Relaxed structures from a DFT study of the L12 Al3Sc(111) / 11.5 C atoms per nm² / L12 Al3Sc(111) junction

They can include metastable forms and reference structures, such as a clean host or a free molecule. Learned potentials proposed many of the starting structures, and made any amorphous part.

The stack (90 Al, 10 C and 30 Sc atoms), relaxed in r2SCAN under constraints:
130
Lattice="10.0101 0 0 -5.005 8.669 0 0 0 35" pbc="T T F"
Al 1.668 0 6.5
Sc 6.673 0 6.5
Al -0.834 1.445 6.5
Al 4.171 1.445 6.5
Sc 1.668 2.89 6.5
Al 6.673 2.89 6.5
Al -0.834 4.335 6.5
Al 4.171 4.335 6.5
Sc -3.337 5.779 6.5
Al 1.668 5.779 6.5
Al -0.834 7.224 6.5
Al 4.171 7.224 6.5
Sc 3.337 0 8.859
Al 8.342 0 8.859
Al 0.834 1.445 8.859
Al 5.839 1.445 8.859
Sc -1.668 2.89 8.859
Al 3.337 2.89 8.859
Al 0.834 4.335 8.859
Al 5.839 4.335 8.859
Al -1.668 5.779 8.859
Sc 3.337 5.779 8.859
Al -4.171 7.224 8.859
Al 0.834 7.224 8.859
Al 5 0.005 11.235
Al 2.501 1.446 11.237
Al 7.509 1.448 11.234
Al 0 2.887 11.238
Sc 5.004 2.895 11.248
Al 2.501 4.333 11.224
Al 7.504 4.335 11.232
Sc -0.017 5.78 11.233
Al 4.997 5.779 11.238
Al -2.509 7.226 11.233
Al 2.499 7.224 11.214
Sc 5.003 8.668 11.246
Al 1.655 5.776 13.506
Al -0.817 1.428 13.621
Al 4.19 1.465 13.607
Sc 1.695 2.9 13.639
Al 6.663 2.889 13.586
Al -0.819 4.341 13.61
Al 4.184 4.338 13.616
Sc -3.324 5.769 13.624
Al -0.828 7.226 13.611
Al 4.186 7.213 13.589
Sc 1.697 8.648 13.607
Al -3.351 8.662 13.595
Sc 3.16 5.814 15.924
Sc 3.292 0.051 15.983
Sc 8.289 2.93 15.985
Al 0.827 4.211 16.013
Al 0.774 7.343 16
Al 8.294 0.066 16.059
Al 5.794 1.474 16.112
Al 3.235 2.906 16.136
Al 5.794 7.175 16.118
Al 0.805 1.463 16.209
Al 5.792 4.415 16.195
Al -1.633 5.79 16.163
C 0.295 5.775 17.066
C 4.938 2.929 17.164
C 4.857 5.807 17.241
C 4.93 8.606 17.154
C 5.059 0.001 17.254
C 7.434 1.402 17.253
C 0.036 2.917 17.277
C -2.532 7.201 17.251
C 2.468 1.515 17.433
C -2.504 4.398 17.417
Al 4.213 1.445 18.365
Al 6.631 2.88 18.37
Al -0.748 4.335 18.356
Al 6.583 5.838 18.409
Al 4.094 7.21 18.439
Al -3.383 8.624 18.364
Al 6.647 0.012 18.497
Al 1.585 2.909 18.528
Sc -0.772 7.186 18.533
Sc 9.128 1.393 18.559
Sc 4.127 4.337 18.62
Al 1.677 5.766 18.576
Al 3.33 0.006 20.919
Al 0.821 1.443 20.937
Sc 5.816 1.482 20.935
Al 8.32 2.916 20.936
Sc 0.83 4.333 20.93
Al 5.845 4.356 20.932
Al 0.836 7.237 20.941
Sc 5.832 7.234 20.927
Al 8.32 0.004 20.955
Al 3.32 2.882 20.971
Al -1.678 5.786 20.95
Al 3.336 5.798 20.982
Al 4.992 0.009 23.31
Al 10.001 0.01 23.313
Sc 2.492 1.447 23.294
Al 7.497 1.46 23.312
Al -0.017 2.894 23.304
Al 4.991 2.904 23.313
Al 2.489 4.344 23.318
Sc 7.494 4.344 23.296
Al -0.014 5.793 23.307
Al 4.994 5.789 23.313
Al -2.507 7.231 23.303
Sc 2.491 7.242 23.298
Al 1.659 0.011 25.682
Al 6.664 0.011 25.682
Al 4.161 1.456 25.682
Sc 9.166 1.456 25.682
Al 1.659 2.901 25.682
Al 6.664 2.901 25.682
Al -0.844 4.346 25.682
Sc 4.161 4.346 25.682
Al 1.659 5.791 25.682
Al 6.664 5.791 25.682
Sc -0.844 7.235 25.682
Al 4.161 7.235 25.682
Al 3.327 0.011 28.042
Al 8.332 0.011 28.042
Al 0.824 1.456 28.042
Sc 5.83 1.456 28.042
Al 3.327 2.901 28.042
Al 8.332 2.901 28.042
Sc 0.824 4.346 28.042
Al 5.83 4.346 28.042
Al -1.678 5.791 28.042
Al 3.327 5.791 28.042
Al 0.824 7.235 28.042
Sc 5.83 7.235 28.042

The stack (90 Al, 10 C and 30 Sc atoms), relaxed in r2SCAN under constraints:
130
Lattice="10.0101 0 0 -5.005 8.669 0 0 0 35" pbc="T T F"
Al 1.668 0 6.5
Sc 6.673 0 6.5
Al -0.834 1.445 6.5
Al 4.171 1.445 6.5
Sc 1.668 2.89 6.5
Al 6.673 2.89 6.5
Al -0.834 4.335 6.5
Al 4.171 4.335 6.5
Sc -3.337 5.779 6.5
Al 1.668 5.779 6.5
Al -0.834 7.224 6.5
Al 4.171 7.224 6.5
Sc 3.337 0 8.859
Al 8.342 0 8.859
Al 0.834 1.445 8.859
Al 5.839 1.445 8.859
Sc -1.668 2.89 8.859
Al 3.337 2.89 8.859
Al 0.834 4.335 8.859
Al 5.839 4.335 8.859
Al -1.668 5.779 8.859
Sc 3.337 5.779 8.859
Al -4.171 7.224 8.859
Al 0.834 7.224 8.859
Al 5.006 0.005 11.239
Sc 10.003 0.003 11.235
Al 2.505 1.448 11.233
Al 7.51 1.453 11.234
Al 0.003 2.892 11.22
Al -2.498 4.331 11.231
Al 2.509 4.334 11.244
Sc 0.001 5.784 11.237
Al 5.006 5.779 11.239
Al -2.503 7.225 11.233
Al 2.503 7.231 11.23
Sc 5.012 2.89 11.25
Al 1.664 0.011 13.557
Al 4.186 1.448 13.593
Al 9.175 1.439 13.571
Sc 1.676 2.89 13.648
Al 6.687 2.884 13.619
Al 4.193 4.289 13.612
Al -0.809 4.351 13.552
Al 1.69 5.775 13.558
Al -0.817 7.195 13.597
Al 4.158 7.251 13.57
Sc 1.654 8.665 13.644
Sc 6.655 5.79 13.665
Al 0.794 1.206 15.934
Al -1.59 5.751 15.918
Sc -1.417 2.917 15.953
Al 0.82 4.561 15.956
Sc 3.412 5.817 15.977
Al 5.843 7.185 16.048
Sc -1.71 8.579 15.978
Al 5.836 1.571 16.083
Al 5.903 4.376 16.074
Al 3.394 8.663 16.066
Al 3.258 2.932 16.174
Al 0.797 7.218 16.212
C 1.284 2.872 16.798
C 6.674 0.123 17.074
C 4.148 1.495 17.185
C 6.764 3.001 17.176
C 1.631 5.793 17.25
C 4.258 7.313 17.309
C -3.457 8.614 17.293
C 4.231 4.351 17.377
C -0.989 7.015 17.434
Al 4.945 0.078 18.371
Al 7.507 1.586 18.402
Al 5.073 2.871 18.354
Al 2.496 4.481 18.439
Al -0.098 0.196 18.466
Sc 2.377 1.566 18.516
Al 0.026 3.008 18.501
Sc -2.31 4.44 18.505
Al 0.131 5.83 18.537
Al 4.841 5.864 18.532
Al -2.537 7.432 18.586
Sc 2.493 7.403 18.571
C 6.55 5.952 19.55
Al 8.271 0.135 20.945
Al 3.277 0.163 20.88
Al 0.772 1.582 20.924
Sc 5.797 1.585 20.887
Al -1.733 3.018 20.935
Al 3.302 3.022 20.869
Sc 0.751 4.452 20.907
Al 5.811 4.478 20.873
Al -1.778 5.903 20.935
Al 3.245 5.896 20.904
Al 0.749 7.355 20.872
Sc 5.732 7.398 21.058
Sc 4.115 4.479 23.239
Sc -0.916 7.366 23.242
Al 6.593 0.144 23.293
Al 1.612 0.168 23.33
Sc -0.9 1.573 23.262
Al 4.117 1.597 23.277
Al 1.608 3.031 23.289
Al 6.627 3.036 23.288
Al -0.91 4.464 23.306
Al -3.399 5.906 23.317
Al 1.586 5.916 23.281
Al 4.073 7.363 23.337
Al -0.07 0.139 25.661
Al 4.936 0.139 25.661
Sc 2.433 1.584 25.661
Al 7.438 1.584 25.661
Al -0.07 3.029 25.661
Al 4.936 3.029 25.661
Sc -2.572 4.474 25.661
Al 2.433 4.474 25.661
Al -0.07 5.919 25.661
Al 4.936 5.919 25.661
Al -2.572 7.363 25.661
Sc 2.433 7.363 25.661
Al 3.267 0.139 28.02
Al 8.272 0.139 28.02
Al 0.765 1.584 28.02
Sc 5.77 1.584 28.02
Al -1.738 3.029 28.02
Al 3.267 3.029 28.02
Sc 0.765 4.474 28.02
Al 5.77 4.474 28.02
Al -1.738 5.919 28.02
Al 3.267 5.919 28.02
Sc -4.24 7.363 28.02
Al 0.765 7.363 28.02

The stack (90 Al, 10 C and 30 Sc atoms), relaxed in r2SCAN under constraints:
130
Lattice="10.0101 0 0 -5.005 8.669 0 0 0 35" pbc="T T F"
Al 1.668 0 6.5
Sc 6.673 0 6.5
Al -0.834 1.445 6.5
Al 4.171 1.445 6.5
Sc 1.668 2.89 6.5
Al 6.673 2.89 6.5
Al -0.834 4.335 6.5
Al 4.171 4.335 6.5
Sc -3.337 5.779 6.5
Al 1.668 5.779 6.5
Al -0.834 7.224 6.5
Al 4.171 7.224 6.5
Sc 3.337 0 8.859
Al 8.342 0 8.859
Al 0.834 1.445 8.859
Al 5.839 1.445 8.859
Sc -1.668 2.89 8.859
Al 3.337 2.89 8.859
Al 0.834 4.335 8.859
Al 5.839 4.335 8.859
Al -1.668 5.779 8.859
Sc 3.337 5.779 8.859
Al -4.171 7.224 8.859
Al 0.834 7.224 8.859
Al 2.502 1.433 11.22
Al 7.498 1.446 11.215
Al -0.026 2.891 11.191
Al -2.499 4.328 11.215
Al 2.499 4.351 11.206
Al 5.005 5.782 11.222
Al -2.483 7.235 11.221
Al 2.513 7.221 11.238
Al -0.026 8.668 11.238
Sc 4.984 2.892 11.274
Sc 0.009 5.781 11.272
Sc -4.998 8.663 11.293
Sc 1.581 2.929 13.541
Sc 6.694 0.042 13.582
Al 9.131 1.47 13.582
Al 6.693 2.895 13.558
Al -0.852 4.35 13.582
Al 4.156 4.346 13.648
Sc -3.32 5.76 13.56
Al -0.804 7.229 13.65
Al 4.16 1.451 13.7
Al 1.681 5.788 13.656
Al 4.203 7.219 13.695
Al -3.334 8.647 13.668
C 2.422 1.406 14.88
Al 0.925 7.265 15.838
Al 3.32 2.837 15.906
Al 5.82 4.256 15.86
Al -1.654 5.793 15.876
Al 3.448 8.654 15.911
Al 0.779 1.357 16.074
Sc -1.642 2.924 16.11
Al 5.884 1.314 16.195
Al 0.849 4.397 16.195
Sc 3.364 5.745 16.197
Sc -1.603 8.613 16.198
Al -4.043 7.023 16.367
C 6.47 2.913 17.168
C -0.747 4.691 17.339
C 5.21 5.442 17.327
C 2.45 3.921 17.354
C -2.313 6.964 17.419
C 0.306 8.38 17.402
C 3.396 7.639 17.598
Al -0.463 6.583 18.177
Sc 7.135 4.947 18.348
Sc 4.514 3.589 18.398
Al 1.948 2.188 18.515
Sc 9.446 0.631 18.695
Al 1.818 8.034 18.65
Al 4.379 0.767 18.825
Al -0.42 3.457 18.849
Al 4.493 6.517 18.794
Al 7.016 2.174 18.895
Al -3.006 7.977 18.925
Al 1.973 4.95 18.967
C 0.933 6.52 19.684
C 6.115 3.616 19.995
Al 0.238 5.062 21.032
Al 0.326 2.103 21.146
Al 5.296 2.154 21.118
Al 2.78 3.563 21.138
Al 5.353 5.043 21.142
Al 0.254 7.89 21.09
Al 5.321 7.896 21.136
Sc 2.801 0.733 21.198
Al 7.845 0.66 21.173
Sc 2.808 6.448 21.223
Al -2.2 6.49 21.174
Sc 7.853 3.569 21.308
Sc 6.156 0.686 23.484
Al 3.653 2.15 23.547
Sc 1.119 3.588 23.485
Al 3.656 4.98 23.539
Sc 6.131 6.47 23.536
Al -1.363 7.907 23.54
Al 1.136 0.688 23.57
Al 8.674 2.101 23.591
Al 6.151 3.582 23.618
Al -1.353 5.076 23.583
Al 1.127 6.464 23.555
Al 3.652 7.897 23.572
Al 4.474 0.686 25.928
Sc 9.479 0.686 25.928
Al 1.972 2.131 25.928
Al 6.977 2.131 25.928
Al -0.531 3.576 25.928
Sc 4.474 3.576 25.928
Al 1.972 5.021 25.928
Al 6.977 5.021 25.928
Sc -0.531 6.466 25.928
Al 4.474 6.466 25.928
Al -3.033 7.911 25.928
Al 1.972 7.911 25.928
Sc 2.806 0.686 28.287
Al 7.811 0.686 28.287
Al 0.304 2.131 28.287
Al 5.309 2.131 28.287
Al 2.806 3.576 28.287
Sc 7.811 3.576 28.287
Al 0.304 5.021 28.287
Al 5.309 5.021 28.287
Al -2.199 6.466 28.287
Sc 2.806 6.466 28.287
Al 0.304 7.911 28.287
Al 5.309 7.911 28.287

The stack (90 Al, 10 C and 30 Sc atoms), relaxed in r2SCAN under constraints:
130
Lattice="10.0101 0 0 -5.005 8.669 0 0 0 35" pbc="T T F"
Al 1.668 0 6.5
Sc 6.673 0 6.5
Al -0.834 1.445 6.5
Al 4.171 1.445 6.5
Sc 1.668 2.89 6.5
Al 6.673 2.89 6.5
Al -0.834 4.335 6.5
Al 4.171 4.335 6.5
Sc -3.337 5.779 6.5
Al 1.668 5.779 6.5
Al -0.834 7.224 6.5
Al 4.171 7.224 6.5
Sc 3.337 0 8.859
Al 8.342 0 8.859
Al 0.834 1.445 8.859
Al 5.839 1.445 8.859
Sc -1.668 2.89 8.859
Al 3.337 2.89 8.859
Al 0.834 4.335 8.859
Al 5.839 4.335 8.859
Al -1.668 5.779 8.859
Sc 3.337 5.779 8.859
Al -4.171 7.224 8.859
Al 0.834 7.224 8.859
Al 2.519 1.414 11.215
Al 7.51 1.46 11.246
Al 0.006 2.89 11.196
Sc 4.993 2.884 11.216
Al 2.519 4.347 11.206
Al 7.513 4.314 11.244
Al 5.007 5.779 11.236
Al -2.499 7.211 11.242
Al 0.01 8.665 11.244
Sc -0.002 0.007 11.267
Sc 0.007 5.777 11.257
Al 2.512 7.234 11.259
Al 6.603 2.891 13.547
Al 4.185 4.33 13.548
Al -0.827 1.431 13.633
Al 4.2 1.442 13.594
Sc 1.743 2.877 13.583
Al -0.82 4.35 13.601
Al 1.679 5.803 13.596
Al -0.818 7.22 13.645
Al -3.365 8.64 13.588
Sc 6.694 0.013 13.684
Sc 6.661 5.784 13.664
Al 4.182 7.246 13.652
C -0.061 2.893 14.778
Sc 3.165 0.027 15.989
Sc 8.163 2.95 15.992
Al 5.699 4.368 15.96
Sc 3.276 5.702 15.99
Al -1.713 5.851 16.03
Al 0.767 7.106 16.048
Al 0.686 1.487 16.13
Al 5.615 1.568 16.118
Al 3.186 2.903 16.062
Al 0.743 4.276 16.106
Al 5.788 7.159 16.18
Al 3.283 8.623 16.252
C 6.445 0.039 17.043
C 6.376 3.042 17.248
C -0.926 4.485 17.238
C 3.999 1.56 17.289
C 1.517 5.724 17.315
C 9.057 1.474 17.4
C 4.155 7.177 17.37
C -3.471 8.633 17.367
Al 7.262 1.552 18.343
Al 9.884 0.037 18.477
Al 4.887 0.15 18.5
Al -0.207 3.016 18.481
Al 4.773 3.03 18.463
Al -0.132 5.851 18.491
Al 2.327 4.405 18.61
Sc 7.362 4.421 18.582
Sc 2.321 7.276 18.587
Al -2.498 7.391 18.622
Sc 2.353 1.55 18.653
Al 4.729 5.796 18.667
C 6.443 6.047 19.682
Al 8.17 3.001 20.949
Al 0.633 7.35 20.946
Al 8.149 0.127 20.974
Al 3.193 0.175 21.003
Al 0.655 1.581 21.009
Sc 5.703 1.586 20.951
Al 3.175 3.025 20.991
Sc 0.628 4.426 20.99
Al 5.68 4.504 20.968
Al -1.889 5.915 20.974
Al 3.108 5.899 20.999
Sc 5.618 7.445 21.131
Sc 8.991 1.574 23.327
Sc 3.999 4.481 23.328
Sc -1.026 7.359 23.315
Al 6.486 0.132 23.355
Al 1.503 0.172 23.413
Al 4.007 1.596 23.364
Al 1.487 3.032 23.374
Al 6.507 3.032 23.36
Al -1.035 4.458 23.367
Al 1.468 5.913 23.366
Al 6.497 5.912 23.394
Al 3.951 7.366 23.412
Al 4.82 0.138 25.738
Al 9.825 0.138 25.738
Sc 2.318 1.582 25.738
Al 7.323 1.582 25.738
Al -0.185 3.027 25.738
Al 4.82 3.027 25.738
Al 2.318 4.472 25.738
Sc 7.323 4.472 25.738
Al -0.185 5.917 25.738
Al 4.82 5.917 25.738
Al -2.687 7.362 25.738
Sc 2.318 7.362 25.738
Al 3.152 0.138 28.097
Al 8.157 0.138 28.097
Al 0.649 1.582 28.097
Sc 5.654 1.582 28.097
Al 3.152 3.027 28.097
Al 8.157 3.027 28.097
Sc 0.649 4.472 28.097
Al 5.654 4.472 28.097
Al -1.853 5.917 28.097
Al 3.152 5.917 28.097
Al 0.649 7.362 28.097
Sc 5.654 7.362 28.097

The stack (90 Al, 10 C and 30 Sc atoms), relaxed in r2SCAN under constraints:
130
Lattice="10.0101 0 0 -5.005 8.669 0 0 0 35" pbc="T T F"
Al 1.668 0 6.5
Sc 6.673 0 6.5
Al -0.834 1.445 6.5
Al 4.171 1.445 6.5
Sc 1.668 2.89 6.5
Al 6.673 2.89 6.5
Al -0.834 4.335 6.5
Al 4.171 4.335 6.5
Sc -3.337 5.779 6.5
Al 1.668 5.779 6.5
Al -0.834 7.224 6.5
Al 4.171 7.224 6.5
Sc 3.337 0 8.859
Al 8.342 0 8.859
Al 0.834 1.445 8.859
Al 5.839 1.445 8.859
Sc -1.668 2.89 8.859
Al 3.337 2.89 8.859
Al 0.834 4.335 8.859
Al 5.839 4.335 8.859
Al -1.668 5.779 8.859
Sc 3.337 5.779 8.859
Al -4.171 7.224 8.859
Al 0.834 7.224 8.859
Al 2.504 1.439 11.21
Al 7.49 1.434 11.224
Al -0.027 2.889 11.19
Al 7.513 4.321 11.235
Al 2.516 4.361 11.211
Al 5.023 5.788 11.228
Al -2.478 7.233 11.231
Al 2.508 7.221 11.242
Al -0.014 8.657 11.235
Sc 4.997 2.888 11.266
Sc 0.008 5.769 11.268
Sc -4.996 8.665 11.266
Al 9.121 1.442 13.537
Sc 1.595 2.963 13.533
Al 1.679 0.013 13.63
Al 4.144 1.434 13.634
Al 6.665 2.887 13.608
Al -0.866 4.334 13.602
Al 4.201 4.346 13.591
Sc -3.29 5.765 13.622
Al 1.665 5.795 13.65
Al -0.814 7.187 13.608
Sc 1.65 8.655 13.623
Al 4.194 7.232 13.655
C 2.434 1.466 14.886
Al 3.483 2.84 15.933
Sc 8.339 2.776 15.925
Al 5.853 1.452 16.038
Sc 3.432 5.693 16.002
Sc -1.591 8.567 15.998
Al 3.445 8.627 16.001
Al 0.772 1.414 16.05
Al 5.934 4.224 16.097
Al 0.883 4.253 16.088
Al 5.873 7.071 16.077
Al -1.734 5.684 16.222
Al 0.933 7.247 16.275
C 2.513 3.969 17.238
C -0.005 5.649 17.179
C 5.125 0.125 17.353
C 5.108 5.641 17.358
C -2.633 7.231 17.371
C 2.675 7.347 17.352
C 7.521 4.072 17.472
Al -0.703 1.336 18.459
Al -3.228 5.638 18.525
Sc 1.733 5.663 18.514
Al 4.287 7.089 18.536
Al -3.395 8.665 18.527
Al 1.72 2.697 18.571
Al -0.842 4.31 18.577
Sc -0.861 7.244 18.643
Al 1.709 8.542 18.613
Al 4.331 1.397 18.654
Al 6.826 2.603 18.669
Sc 4.268 4.129 18.662
C -1.695 5.633 19.91
C 0.954 7.168 19.941
Al 0.128 2.715 20.901
Al -4.897 8.507 20.943
Sc 2.65 1.253 21.025
Al 7.716 1.306 20.966
Al 0.081 5.631 20.999
Al 5.136 2.713 21.073
Al 2.614 4.122 21.064
Al 5.067 5.592 21.089
Al -2.467 7.055 21.113
Al 0.139 8.553 21.124
Sc 7.577 4.149 21.265
Sc 2.648 7.04 21.259
Sc 5.989 1.28 23.435
Sc 0.924 4.169 23.401
Sc 5.931 7.033 23.439
Al 0.96 1.257 23.454
Al -1.521 2.688 23.52
Al 3.441 2.692 23.468
Al 5.91 4.147 23.537
Al -1.555 5.624 23.542
Al 3.45 5.554 23.521
Al 0.931 7.059 23.544
Al -1.542 8.471 23.463
Al 3.476 8.513 23.533
Sc -0.722 1.267 25.864
Al 4.283 1.267 25.864
Al 1.78 2.712 25.864
Al 6.785 2.712 25.864
Al -0.722 4.157 25.864
Sc 4.283 4.157 25.864
Al -3.225 5.602 25.864
Al 1.78 5.602 25.864
Sc -0.722 7.047 25.864
Al 4.283 7.047 25.864
Al -3.225 8.492 25.864
Al 1.78 8.492 25.864
Sc 2.614 1.267 28.223
Al 7.619 1.267 28.223
Al 0.112 2.712 28.223
Al 5.117 2.712 28.223
Sc -2.391 4.157 28.223
Al 2.614 4.157 28.223
Al 0.112 5.602 28.223
Al 5.117 5.602 28.223
Al -2.391 7.047 28.223
Sc 2.614 7.047 28.223
Al -4.893 8.492 28.223
Al 0.112 8.492 28.223

One of the parted halves (54 Al, 10 C and 18 Sc atoms), relaxed in r2SCAN with the first 24 atoms held:
82
Lattice="10.0101 0 0 -5.005 8.669 0 0 0 35" pbc="T T F"
Al 1.668 0 6.5
Sc 6.673 0 6.5
Al -0.834 1.445 6.5
Al 4.171 1.445 6.5
Sc 1.668 2.89 6.5
Al 6.673 2.89 6.5
Al -0.834 4.335 6.5
Al 4.171 4.335 6.5
Sc -3.337 5.779 6.5
Al 1.668 5.779 6.5
Al -0.834 7.224 6.5
Al 4.171 7.224 6.5
Sc 3.337 0 8.859
Al 8.342 0 8.859
Al 0.834 1.445 8.859
Al 5.839 1.445 8.859
Sc -1.668 2.89 8.859
Al 3.337 2.89 8.859
Al 0.834 4.335 8.859
Al 5.839 4.335 8.859
Al -1.668 5.779 8.859
Sc 3.337 5.779 8.859
Al -4.171 7.224 8.859
Al 0.834 7.224 8.859
Al 5.017 0.001 11.204
Sc 9.986 0.003 11.182
Al 2.487 1.459 11.239
Al 7.516 1.458 11.229
Sc 5.033 2.891 11.21
Al 2.477 4.305 11.237
Sc 0.009 5.793 11.238
Al 5.029 5.775 11.249
Al -2.502 7.199 11.208
Al 2.502 7.217 11.237
Al 0.006 2.901 11.316
Al -2.467 4.302 11.339
Al 4.203 1.444 13.438
Al 1.715 0.002 13.463
Al 4.173 4.445 13.479
Al -0.814 7.298 13.522
Al 4.177 7.283 13.517
Al 1.723 5.821 13.594
Sc 6.701 0.054 13.689
Al -0.831 1.552 13.69
Al -0.781 4.413 13.694
Sc 6.65 5.806 13.761
Sc 1.743 2.81 13.935
Al 6.553 2.942 13.912
C 0.686 0.903 14.927
C 5.479 4.286 15.012
C 7.584 1.649 15.066
Sc 3.494 0.298 15.89
Al 0.949 4.611 15.92
Al -1.499 6.054 15.887
Al -4.014 7.69 15.928
Al 8.83 0.402 16.029
Sc 3.599 5.929 15.975
Al 0.856 7.226 16.004
Al 4.335 3.081 16.094
C 2.347 3.169 16.15
Sc -1.648 3.28 16.436
Al 6.158 1.147 16.505
Al 1.121 1.733 16.667
Al 6.071 5.042 16.759
C 1.784 5.947 17.33
C 1.944 0.024 17.48
C -0.619 1.714 17.598
C -2.177 5.235 17.613
C 4.482 4.401 17.819
Al 2.519 4.088 17.966
Sc -0.096 5.59 18.376
Al 2.513 7.478 18.368
C 6.475 0.518 18.531
Al -2.598 7.011 18.55
Al -0.315 8.445 18.637
Sc -4.875 8.618 18.707
Sc 5.274 2.614 18.818
Al 7.921 1.743 18.946
Al 2.591 1.233 19.107
Al 4.925 5.839 19.116
Al 0.294 2.824 19.253
Al -2.404 4.272 19.445

One of the parted halves (54 Al, 9 C and 18 Sc atoms), relaxed in r2SCAN with the first 24 atoms held:
81
Lattice="10.0101 0 0 -5.005 8.669 0 0 0 35" pbc="T T F"
Al 1.668 0 6.5
Sc 6.673 0 6.5
Al -0.834 1.445 6.5
Al 4.171 1.445 6.5
Sc 1.668 2.89 6.5
Al 6.673 2.89 6.5
Al -0.834 4.335 6.5
Al 4.171 4.335 6.5
Sc -3.337 5.779 6.5
Al 1.668 5.779 6.5
Al -0.834 7.224 6.5
Al 4.171 7.224 6.5
Sc 3.337 0 8.859
Al 8.342 0 8.859
Al 0.834 1.445 8.859
Al 5.839 1.445 8.859
Sc -1.668 2.89 8.859
Al 3.337 2.89 8.859
Al 0.834 4.335 8.859
Al 5.839 4.335 8.859
Al -1.668 5.779 8.859
Sc 3.337 5.779 8.859
Al -4.171 7.224 8.859
Al 0.834 7.224 8.859
Sc 9.984 0.001 11.18
Al 2.485 1.458 11.245
Al 7.514 1.457 11.21
Sc 5.031 2.88 11.211
Al 2.477 4.307 11.245
Sc 0.008 5.799 11.246
Al 5.025 5.773 11.246
Al -2.502 7.202 11.216
Al 2.505 7.206 11.235
Al 0.002 8.668 11.207
Al 0.003 2.899 11.314
Al -2.469 4.304 11.339
Al 1.738 0.007 13.48
Al 4.192 1.433 13.469
Al 4.173 4.451 13.483
Al 4.174 7.278 13.516
Al 1.731 5.814 13.599
Al -0.81 7.298 13.56
Sc 6.696 0.038 13.653
Al -0.851 1.544 13.664
Al -0.773 4.425 13.693
Al 6.563 2.956 13.823
Sc -3.356 5.815 13.764
Sc 1.73 2.795 13.955
C 0.634 0.917 14.878
C 7.569 1.656 14.974
C 5.512 4.272 14.985
Al 0.96 4.627 15.924
Al -1.444 6.037 15.911
Al -4.076 7.73 15.903
Sc 3.532 0.274 15.988
Al 8.71 0.369 16.036
Al 4.262 3.124 16.027
Sc 3.586 5.978 16.027
C 2.283 3.125 16.149
Al 0.922 7.3 16.164
Al 6.093 1.26 16.351
Sc -1.695 3.247 16.394
Al 1.05 1.693 16.64
Al 6.081 5.086 16.716
C 1.787 5.873 17.341
C 1.893 0.021 17.459
C -0.701 1.684 17.59
C -2.173 5.206 17.613
C 4.466 4.432 17.716
Al 2.506 4.014 17.971
Sc -0.061 5.62 18.473
Al -2.55 7.043 18.505
Al 7.578 1.345 18.667
Al 2.46 7.207 18.699
Sc 5.025 8.527 18.668
Sc 5.11 2.738 18.815
Al -0.005 8.476 18.784
Al 2.606 1.19 19.034
Al 0.129 2.754 19.186
Al 5.034 5.713 19.181
Al 7.577 4.079 19.329

One of the parted halves (27 Al and 9 Sc atoms), relaxed in r2SCAN with the first 24 atoms held:
36
Lattice="10.0101 0 0 -5.005 8.669 0 0 0 35" pbc="T T F"
Al 1.668 0 6.5
Sc 6.673 0 6.5
Al -0.834 1.445 6.5
Al 4.171 1.445 6.5
Sc 1.668 2.89 6.5
Al 6.673 2.89 6.5
Al -0.834 4.335 6.5
Al 4.171 4.335 6.5
Sc -3.337 5.779 6.5
Al 1.668 5.779 6.5
Al -0.834 7.224 6.5
Al 4.171 7.224 6.5
Sc 3.337 0 8.859
Al 8.342 0 8.859
Al 0.834 1.445 8.859
Al 5.839 1.445 8.859
Sc -1.668 2.89 8.859
Al 3.337 2.89 8.859
Al 0.834 4.335 8.859
Al 5.839 4.335 8.859
Al -1.668 5.779 8.859
Sc 3.337 5.779 8.859
Al -4.171 7.224 8.859
Al 0.834 7.224 8.859
Sc 0.001 0 11.177
Sc 5.006 2.89 11.177
Sc 0 5.779 11.177
Al 5.045 0 11.325
Al 7.488 1.41 11.318
Al 2.483 1.48 11.318
Al 0.04 2.889 11.325
Al 2.483 4.3 11.318
Al -2.522 4.37 11.318
Al 5.045 5.78 11.325
Al -2.522 7.188 11.317
Al 2.483 7.26 11.317
